Relaxed structures: P63/mmc Ti3Al(0001) on Fd-3m MgAl2O4(111)

2 cells of Ti3Al(0001) on 2 of MgAl2O4(111), with [11-20] along [1-10]; the film is strained by −0.7% and −0.7% in the plane and +0.5% along its normal. The learned potential PET-MAD placed the film on the substrate, for up to three pairs of terminations. DFT then relaxed up to 6 Å on each side of the interface, with the rest of the substrate held and the rest of the film rigid, and the same atoms of each slab alone.

The strained slab of P63/mmc Ti3Al(0001) alone (10 Al and 30 Ti atoms), relaxed in r2SCAN+rVV10:
40
Lattice="-2.8502 4.9368 0 -8.5507 -4.9368 0 0 0 22.4" pbc="T T F"
Al -5.68 -1.754 6.528
Al -2.83 3.183 6.528
Ti -8.535 -1.801 6.618
Ti -9.999 0.736 6.618
Ti -7.061 0.741 6.633
Ti -4.299 0.736 6.617
Ti -1.36 0.741 6.633
Ti -5.684 3.136 6.618
Ti -9.977 -0.943 8.85
Ti -4.277 -0.942 8.85
Al -8.524 -3.394 8.898
Ti -7.073 -0.94 8.855
Al -5.674 1.542 8.898
Ti -8.523 1.567 8.856
Ti -2.823 1.567 8.856
Ti -4.223 3.997 8.855
Ti -8.526 -1.777 11.2
Al -5.675 -1.754 11.199
Ti -9.986 0.731 11.199
Ti -7.07 0.731 11.199
Ti -4.286 0.731 11.199
Ti -1.369 0.731 11.199
Ti -5.676 3.16 11.2
Al -2.824 3.183 11.199
Al -8.527 -3.396 13.492
Ti -9.97 -0.94 13.547
Ti -7.079 -0.938 13.547
Ti -4.269 -0.94 13.547
Al -5.677 1.541 13.492
Ti -8.526 1.563 13.549
Ti -2.825 1.563 13.549
Ti -4.229 3.998 13.547
Ti -8.525 -1.842 15.779
Ti -10.03 0.769 15.784
Ti -7.017 0.771 15.785
Ti -4.329 0.769 15.784
Ti -1.317 0.771 15.785
Ti -5.675 3.095 15.779
Al -5.673 -1.746 15.886
Al -2.823 3.191 15.886
